Relaxed point defects in GeSi3 (P-3m1)

Each is one defect in a periodic cell, named by the atoms that it adds and removes. Nearby atoms may have rearranged, and its site needn't be the most stable one. Unless it was free, the lattice is the bulk crystal's, which may come from another functional.

One Ge vacancy (Ge13Si42, charge -2), loosely relaxed in r2SCAN:
55
Lattice="-7.7389 -6.7021 0 -9.6736 3.351 0 0 0 -12.8029" pbc="T T T"
Ge -11.383 -4.52 -12.383
Ge -9.674 -1.194 -12.38
Ge -5.951 -1.204 -12.384
Ge -13.761 -1.097 -12.357
Ge -1.838 -1.013 -12.377
Ge -7.676 2.331 -12.393
Si -7.709 -4.466 -10.207
Si -11.55 -4.482 -9.957
Si -9.661 -1.127 -9.957
Si -5.826 -1.126 -9.96
Si -1.907 -1.094 -9.956
Si -7.711 2.257 -9.963
Si -13.568 -1.115 -9.945
Si -9.579 -5.546 -9.188
Si -7.74 -2.299 -9.194
Si -15.529 -2.2 -9.176
Si -11.61 -2.232 -9.183
Si -3.858 -2.215 -9.188
Si -9.646 1.122 -9.187
Si -5.78 1.122 -9.185
Si -9.659 -5.575 -6.819
Si -15.473 -2.227 -6.812
Si -11.615 -2.227 -6.798
Si -7.741 -2.226 -6.824
Si -3.866 -2.219 -6.799
Si -9.664 1.123 -6.804
Si -5.793 1.125 -6.797
Si -11.59 -4.476 -5.996
Si -7.732 -4.467 -6.041
Si -13.554 -1.119 -5.991
Si -9.676 -1.127 -6.005
Si -5.812 -1.126 -6.002
Si -1.924 -1.114 -6
Si -7.734 2.234 -5.997
Si -7.736 -4.444 -3.705
Si -11.591 -4.475 -3.61
Si -13.583 -1.121 -3.603
Si -9.684 -1.132 -3.627
Si -5.843 -1.128 -3.621
Si -1.928 -1.105 -3.613
Si -7.744 2.25 -3.616
Si -9.619 -5.561 -2.826
Si -15.54 -2.22 -2.792
Si -11.64 -2.229 -2.834
Si -7.772 -2.246 -2.801
Si -3.882 -2.218 -2.844
Si -9.667 1.106 -2.838
Si -5.799 1.117 -2.848
Ge -9.121 -5.37 -0.414
Ge -7.863 -2.721 -0.357
Ge -11.746 -2.241 -0.412
Ge -3.878 -2.168 -0.426
Ge -9.608 1.069 -0.414
Ge -5.731 1.082 -0.434
Ge -6.355 -5.427 -0.341

One Ge vacancy (Ge13Si42, charge -1, atomic moments summing to 0.5 μB), loosely relaxed in r2SCAN:
55
Lattice="-7.7389 -6.7021 0 -9.6736 3.351 0 0 0 -12.8029" pbc="T T T"
Ge -11.442 -4.514 -12.369
Ge -9.675 -1.2 -12.378
Ge -5.936 -1.206 -12.382
Ge -1.826 -0.998 -12.371
Ge -7.698 2.353 -12.37
Ge -13.704 -1.069 -12.345
Si -7.683 -4.541 -10.16
Si -9.655 -1.145 -9.961
Si -5.811 -1.14 -9.964
Si -1.903 -1.124 -9.957
Si -7.705 2.227 -9.954
Si -11.56 -4.494 -9.95
Si -13.545 -1.125 -9.939
Si -9.597 -5.578 -9.193
Si -7.726 -2.315 -9.231
Si -15.485 -2.237 -9.162
Si -11.6 -2.244 -9.178
Si -3.851 -2.23 -9.183
Si -9.641 1.105 -9.179
Si -5.778 1.104 -9.176
Si -9.657 -5.581 -6.818
Si -15.469 -2.233 -6.799
Si -11.616 -2.231 -6.794
Si -7.738 -2.242 -6.845
Si -3.865 -2.223 -6.793
Si -9.663 1.121 -6.796
Si -5.797 1.123 -6.789
Si -11.591 -4.48 -6.001
Si -7.732 -4.472 -6.049
Si -13.554 -1.119 -5.984
Si -9.673 -1.131 -6.023
Si -5.815 -1.13 -6.016
Si -1.924 -1.115 -5.997
Si -7.736 2.236 -5.984
Si -7.744 -4.439 -3.708
Si -11.598 -4.47 -3.613
Si -13.592 -1.113 -3.592
Si -9.695 -1.125 -3.645
Si -5.841 -1.12 -3.635
Si -1.928 -1.094 -3.608
Si -7.753 2.269 -3.595
Si -3.882 -2.204 -2.854
Si -5.809 1.125 -2.859
Si -9.627 -5.543 -2.825
Si -15.557 -2.187 -2.763
Si -11.645 -2.224 -2.848
Si -7.777 -2.227 -2.839
Si -9.671 1.11 -2.845
Ge -5.768 1.088 -0.452
Ge -9.2 -5.323 -0.399
Ge -7.854 -2.701 -0.433
Ge -11.736 -2.244 -0.432
Ge -3.87 -2.148 -0.444
Ge -9.607 1.073 -0.429
Ge -6.316 -5.36 -0.271

One Si vacancy (Ge14Si41, charge +2), loosely relaxed in r2SCAN:
55
Lattice="-7.7389 -6.7021 0 -9.6736 3.351 0 0 0 -12.8029" pbc="T T T"
Ge -11.598 -4.474 -12.373
Ge -13.561 -1.101 -12.362
Ge -9.691 -1.135 -12.356
Ge -1.912 -1.101 -12.363
Ge -7.747 2.249 -12.356
Ge -7.751 -4.484 -12.326
Ge -5.809 -1.122 -12.348
Si -11.595 -4.482 -9.952
Si -7.737 -4.482 -9.921
Si -13.555 -1.119 -9.942
Si -9.671 -1.138 -9.939
Si -5.812 -1.134 -9.934
Si -1.922 -1.114 -9.944
Si -7.741 2.239 -9.938
Si -11.614 -2.235 -9.188
Si -3.861 -2.225 -9.182
Si -9.667 1.111 -9.182
Si -5.803 1.115 -9.191
Si -9.659 -5.577 -9.143
Si -7.739 -2.257 -9.129
Si -15.487 -2.222 -9.131
Si -11.604 -2.241 -6.82
Si -3.872 -2.239 -6.813
Si -9.671 1.107 -6.807
Si -5.812 1.105 -6.818
Si -9.685 -5.601 -6.744
Si -7.74 -2.255 -6.712
Si -15.476 -2.248 -6.728
Si -11.633 -4.477 -6.037
Si -13.527 -1.12 -6.032
Si -9.69 -1.129 -6.01
Si -5.793 -1.125 -6.014
Si -1.937 -1.148 -6.026
Si -7.736 2.201 -6.02
Si -7.755 -4.52 -5.883
Si -11.605 -4.443 -3.684
Si -5.784 -1.13 -3.653
Si -1.896 -1.061 -3.672
Si -13.544 -1.025 -3.68
Si -7.722 2.253 -3.665
Si -9.731 -1.134 -3.65
Si -9.65 -5.508 -2.947
Si -15.437 -2.201 -2.9
Si -11.678 -2.224 -2.85
Si -7.759 -2.196 -2.829
Si -3.846 -2.169 -2.835
Si -9.66 1.124 -2.845
Si -5.791 1.108 -2.833
Ge -9.658 -5.568 -0.543
Ge -7.745 -2.251 -0.456
Ge -15.497 -2.219 -0.507
Ge -11.632 -2.23 -0.456
Ge -9.665 1.108 -0.451
Ge -3.864 -2.207 -0.443
Ge -5.81 1.122 -0.448

One Si vacancy (Ge14Si41, charge -2), loosely relaxed in r2SCAN:
55
Lattice="-7.7389 -6.7021 0 -9.6736 3.351 0 0 0 -12.8029" pbc="T T T"
Ge -11.128 -4.616 -12.376
Ge -1.843 -0.649 -12.39
Ge -8.33 -4.701 -12.336
Ge -5.83 -1.192 -12.328
Ge -13.656 -1.091 -12.316
Ge -9.769 -1.083 -12.34
Ge -7.64 2.231 -12.34
Si -11.587 -4.497 -9.941
Si -7.835 -4.508 -9.925
Si -13.585 -1.132 -9.903
Si -9.719 -1.125 -9.917
Si -5.83 -1.147 -9.909
Si -1.94 -1.127 -9.947
Si -7.746 2.214 -9.918
Si -11.642 -2.264 -9.128
Si -7.784 -2.261 -9.141
Si -15.533 -2.242 -9.146
Si -3.873 -2.239 -9.129
Si -9.698 1.112 -9.124
Si -5.804 1.106 -9.144
Si -9.715 -5.63 -9.042
Si -7.781 -2.256 -6.754
Si -15.527 -2.249 -6.759
Si -5.833 1.1 -6.757
Si -9.711 -5.605 -6.704
Si -11.647 -2.25 -6.748
Si -3.899 -2.248 -6.748
Si -9.708 1.106 -6.748
Si -5.842 -1.15 -5.95
Si -7.772 2.206 -5.951
Si -11.648 -4.494 -5.944
Si -7.779 -4.496 -5.937
Si -13.591 -1.146 -5.95
Si -9.714 -1.144 -5.946
Si -1.969 -1.149 -5.932
Si -11.618 -4.503 -3.582
Si -7.825 -4.523 -3.574
Si -9.721 -1.155 -3.562
Si -5.848 -1.151 -3.562
Si -13.597 -1.143 -3.561
Si -1.966 -1.104 -3.572
Si -7.782 2.202 -3.567
Si -15.553 -2.252 -2.793
Si -11.665 -2.27 -2.783
Si -7.788 -2.286 -2.795
Si -3.883 -2.248 -2.793
Si -9.726 1.09 -2.799
Si -5.819 1.101 -2.803
Ge -9.732 -5.607 -2.47
Ge -7.864 -2.357 -0.372
Ge -11.71 -2.332 -0.354
Ge -15.739 -2.193 -0.368
Ge -3.759 -2.158 -0.369
Ge -5.626 1.091 -0.39
Ge -9.708 1.179 -0.377

One interstitial Ge atom (Ge15Si42, charge +2), relaxed in r2SCAN:
57
Lattice="-7.7389 -6.7021 0 -9.6736 3.351 0 0 0 -12.8029" pbc="T T T"
Ge -7.734 -4.344 -12.371
Ge -2.033 -1.154 -12.366
Ge -7.633 2.147 -12.377
Ge -11.595 -4.433 -12.309
Ge -13.526 -1.148 -12.311
Ge -9.706 -1.126 -12.309
Ge -5.782 -1.121 -12.313
Ge -9.639 3.339 -11.213
Si -11.61 -4.452 -9.915
Si -7.745 -4.409 -9.893
Si -13.54 -1.136 -9.915
Si -9.7 -1.128 -9.915
Si -5.803 -1.124 -9.913
Si -2.006 -1.149 -9.89
Si -7.684 2.18 -9.881
Si -9.692 -5.566 -9.122
Si -3.915 -2.267 -9.103
Si -15.465 -2.233 -9.12
Si -11.619 -2.234 -9.116
Si -7.753 -2.171 -9.112
Si -9.682 1.096 -9.129
Si -5.748 1.085 -9.104
Si -11.612 -2.228 -6.754
Si -9.678 1.129 -6.752
Si -9.67 -5.58 -6.748
Si -15.485 -2.235 -6.745
Si -7.747 -2.22 -6.749
Si -3.876 -2.237 -6.744
Si -5.795 1.118 -6.745
Si -11.602 -4.471 -5.982
Si -7.742 -4.469 -5.977
Si -13.55 -1.133 -5.98
Si -9.686 -1.117 -5.981
Si -5.809 -1.125 -5.982
Si -1.941 -1.123 -5.981
Si -7.739 2.221 -5.979
Si -11.597 -4.467 -3.613
Si -7.739 -4.466 -3.602
Si -13.546 -1.132 -3.611
Si -9.683 -1.114 -3.612
Si -5.804 -1.118 -3.625
Si -1.935 -1.118 -3.609
Si -7.737 2.23 -3.606
Si -7.737 -2.214 -2.861
Si -3.871 -2.24 -2.871
Si -5.788 1.12 -2.865
Si -9.666 -5.582 -2.845
Si -15.482 -2.235 -2.845
Si -11.607 -2.232 -2.845
Si -9.672 1.125 -2.849
Ge -3.933 -2.291 -0.479
Ge -7.743 -2.095 -0.467
Ge -5.68 1.074 -0.475
Ge -9.685 -5.536 -0.434
Ge -15.45 -2.221 -0.434
Ge -11.608 -2.221 -0.45
Ge -9.673 1.098 -0.434

One interstitial Si atom (Ge14Si43, charge +2), relaxed in r2SCAN:
57
Lattice="-7.7389 -6.7021 0 -9.6736 3.351 0 0 0 -12.8029" pbc="T T T"
Ge -11.618 -4.458 -12.399
Ge -7.738 -4.474 -12.389
Ge -13.534 -1.105 -12.4
Ge -9.665 -1.119 -12.393
Ge -5.799 -1.114 -12.382
Ge -1.926 -1.11 -12.402
Ge -7.743 2.244 -12.399
Si -11.671 -4.419 -10.005
Si -7.741 -4.437 -9.975
Si -9.667 -1.171 -9.993
Si -13.495 -1.07 -10.007
Si -5.798 -1.109 -9.984
Si -1.949 -1.113 -9.991
Si -7.719 2.223 -9.988
Si -9.728 -5.534 -9.217
Si -15.416 -2.197 -9.209
Si -11.616 -2.219 -9.175
Si -7.723 -2.211 -9.171
Si -3.875 -2.205 -9.175
Si -9.668 1.086 -9.201
Si -5.805 1.107 -9.173
Si -7.747 -6.646 -8.103
Si -9.705 -5.549 -6.784
Si -15.442 -2.216 -6.786
Si -11.618 -2.22 -6.812
Si -7.722 -2.212 -6.814
Si -3.879 -2.21 -6.812
Si -9.672 1.1 -6.789
Si -5.801 1.112 -6.813
Si -11.654 -4.436 -5.997
Si -7.738 -4.445 -6.009
Si -9.669 -1.165 -6.005
Si -13.512 -1.087 -5.991
Si -5.801 -1.113 -5.998
Si -1.952 -1.121 -6.001
Si -7.722 2.212 -6.004
Si -11.612 -4.455 -3.631
Si -7.738 -4.463 -3.628
Si -13.541 -1.101 -3.625
Si -9.668 -1.112 -3.637
Si -5.8 -1.104 -3.634
Si -1.926 -1.101 -3.627
Si -7.742 2.245 -3.629
Si -9.673 -5.566 -2.866
Si -15.473 -2.218 -2.867
Si -11.599 -2.215 -2.869
Si -7.728 -2.22 -2.867
Si -3.863 -2.21 -2.868
Si -9.67 1.128 -2.871
Si -5.805 1.134 -2.869
Ge -9.675 -5.562 -0.459
Ge -15.469 -2.21 -0.46
Ge -11.6 -2.213 -0.468
Ge -7.723 -2.217 -0.456
Ge -3.864 -2.205 -0.46
Ge -9.666 1.131 -0.463
Ge -5.807 1.129 -0.459

One interstitial Si atom (Ge14Si43, charge -2), loosely relaxed in r2SCAN:
57
Lattice="-7.7389 -6.7021 0 -9.6736 3.351 0 0 0 -12.8029" pbc="T T T"
Ge -11.63 -4.448 -12.359
Ge -7.771 -4.435 -12.355
Ge -13.542 -1.095 -12.364
Ge -7.763 2.29 -12.368
Ge -9.669 -1.097 -12.349
Ge -5.808 -1.105 -12.339
Ge -1.949 -1.087 -12.343
Si -11.78 -4.457 -9.973
Si -7.965 -4.385 -9.971
Si -13.412 -1.11 -9.967
Si -7.828 2.208 -9.971
Si -5.777 -1.179 -9.942
Si -9.613 -1.123 -9.949
Si -1.976 -1.072 -9.941
Si -9.88 -5.533 -9.227
Si -3.871 -2.257 -9.177
Si -11.509 -2.239 -9.218
Si -7.727 -2.213 -9.17
Si -9.746 1.127 -9.174
Si -5.911 1.056 -9.202
Si -7.174 -6.152 -8.777
Si -14.299 -2.833 -8.741
Si -9.713 -5.569 -6.859
Si -15.518 -2.277 -6.785
Si -11.644 -2.233 -6.842
Si -7.773 -2.216 -6.807
Si -3.904 -2.24 -6.808
Si -9.712 1.135 -6.815
Si -5.855 1.136 -6.838
Si -11.652 -4.472 -6.042
Si -7.788 -4.465 -6.045
Si -13.569 -1.127 -6.015
Si -9.716 -1.117 -6.027
Si -5.832 -1.114 -6.029
Si -1.975 -1.105 -6.04
Si -7.784 2.207 -5.977
Si -11.649 -4.455 -3.66
Si -7.775 -4.444 -3.656
Si -9.693 -1.107 -3.656
Si -5.822 -1.108 -3.653
Si -1.954 -1.097 -3.662
Si -13.547 -1.095 -3.64
Si -7.765 2.233 -3.615
Si -9.705 -5.559 -2.863
Si -15.499 -2.205 -2.862
Si -11.618 -2.213 -2.861
Si -7.75 -2.211 -2.864
Si -3.874 -2.21 -2.864
Si -9.699 1.132 -2.847
Si -5.826 1.13 -2.841
Ge -9.697 -5.552 -0.451
Ge -11.611 -2.206 -0.453
Ge -7.746 -2.19 -0.455
Ge -3.876 -2.189 -0.451
Ge -15.499 -2.17 -0.442
Ge -5.828 1.147 -0.427
Ge -9.695 1.154 -0.432

One interstitial Si atom (Ge14Si43, charge +1, atomic moments summing to 0.4 μB), relaxed in r2SCAN:
57
Lattice="-7.7389 -6.7021 0 -9.6736 3.351 0 0 0 -12.8029" pbc="T T T"
Ge -11.621 -4.457 -12.398
Ge -7.734 -4.476 -12.37
Ge -13.52 -1.092 -12.403
Ge -9.658 -1.119 -12.39
Ge -5.795 -1.109 -12.377
Ge -1.922 -1.112 -12.386
Ge -7.739 2.25 -12.379
Si -11.671 -4.405 -10.002
Si -9.663 -1.18 -9.987
Si -13.499 -1.056 -10.013
Si -5.807 -1.103 -9.975
Si -1.959 -1.107 -9.969
Si -7.733 2.23 -9.963
Si -7.735 -4.466 -9.948
Si -9.74 -5.55 -9.2
Si -15.402 -2.209 -9.186
Si -11.625 -2.197 -9.18
Si -7.724 -2.224 -9.176
Si -3.885 -2.201 -9.18
Si -9.685 1.072 -9.205
Si -5.809 1.117 -9.175
Si -7.76 -6.693 -8.076
Si -9.716 -5.562 -6.804
Si -15.428 -2.225 -6.812
Si -11.623 -2.206 -6.813
Si -7.724 -2.222 -6.818
Si -3.884 -2.211 -6.813
Si -9.68 1.087 -6.791
Si -5.805 1.118 -6.814
Si -7.732 -4.468 -6.031
Si -11.653 -4.427 -5.998
Si -9.667 -1.174 -6.009
Si -13.513 -1.08 -5.987
Si -5.806 -1.112 -6.012
Si -1.958 -1.117 -6.019
Si -7.731 2.22 -6.02
Si -7.735 -4.465 -3.644
Si -11.615 -4.45 -3.631
Si -13.53 -1.093 -3.626
Si -9.664 -1.112 -3.64
Si -5.799 -1.103 -3.646
Si -1.925 -1.1 -3.641
Si -7.739 2.248 -3.642
Si -9.672 -5.564 -2.867
Si -15.466 -2.213 -2.87
Si -11.597 -2.211 -2.867
Si -7.723 -2.222 -2.868
Si -3.859 -2.202 -2.874
Si -9.666 1.133 -2.871
Si -5.806 1.135 -2.87
Ge -9.673 -5.563 -0.453
Ge -15.46 -2.204 -0.456
Ge -11.593 -2.212 -0.47
Ge -7.716 -2.221 -0.453
Ge -3.859 -2.195 -0.469
Ge -9.66 1.136 -0.46
Ge -5.809 1.134 -0.461

One interstitial Si atom (Ge14Si43, charge -1, atomic moments summing to 0.3 μB), loosely relaxed in r2SCAN:
57
Lattice="-7.7389 -6.7021 0 -9.6736 3.351 0 0 0 -12.8029" pbc="T T T"
Ge -11.644 -4.453 -12.372
Ge -7.78 -4.45 -12.365
Ge -13.554 -1.105 -12.37
Ge -9.681 -1.105 -12.356
Ge -1.962 -1.101 -12.353
Ge -7.771 2.272 -12.386
Ge -5.82 -1.117 -12.349
Si -11.758 -4.438 -9.983
Si -7.944 -4.391 -9.977
Si -13.418 -1.095 -9.973
Si -9.61 -1.1 -9.956
Si -7.797 2.19 -9.984
Si -5.785 -1.16 -9.947
Si -1.984 -1.072 -9.948
Si -9.861 -5.526 -9.226
Si -11.507 -2.213 -9.218
Si -7.727 -2.209 -9.17
Si -3.876 -2.241 -9.172
Si -5.878 1.08 -9.183
Si -9.737 1.158 -9.164
Si -7.149 -6.157 -8.732
Si -14.298 -2.83 -8.723
Si -9.713 -5.566 -6.853
Si -11.641 -2.23 -6.841
Si -7.771 -2.209 -6.809
Si -3.904 -2.228 -6.806
Si -9.709 1.142 -6.807
Si -5.848 1.138 -6.824
Si -15.509 -2.278 -6.745
Si -11.649 -4.465 -6.037
Si -7.792 -4.455 -6.042
Si -13.56 -1.116 -6.016
Si -9.714 -1.115 -6.03
Si -5.832 -1.112 -6.026
Si -1.974 -1.1 -6.034
Si -7.778 2.199 -5.963
Si -11.647 -4.457 -3.659
Si -7.776 -4.453 -3.655
Si -9.696 -1.109 -3.657
Si -5.827 -1.111 -3.652
Si -1.959 -1.1 -3.658
Si -13.555 -1.102 -3.64
Si -7.768 2.227 -3.607
Si -9.708 -5.563 -2.867
Si -15.503 -2.212 -2.866
Si -11.621 -2.217 -2.868
Si -7.756 -2.217 -2.867
Si -3.884 -2.214 -2.868
Si -9.706 1.128 -2.852
Si -5.826 1.124 -2.849
Ge -9.706 -5.561 -0.455
Ge -11.618 -2.208 -0.46
Ge -7.755 -2.201 -0.457
Ge -3.885 -2.201 -0.456
Ge -15.504 -2.181 -0.448
Ge -9.705 1.142 -0.44
Ge -5.831 1.135 -0.44
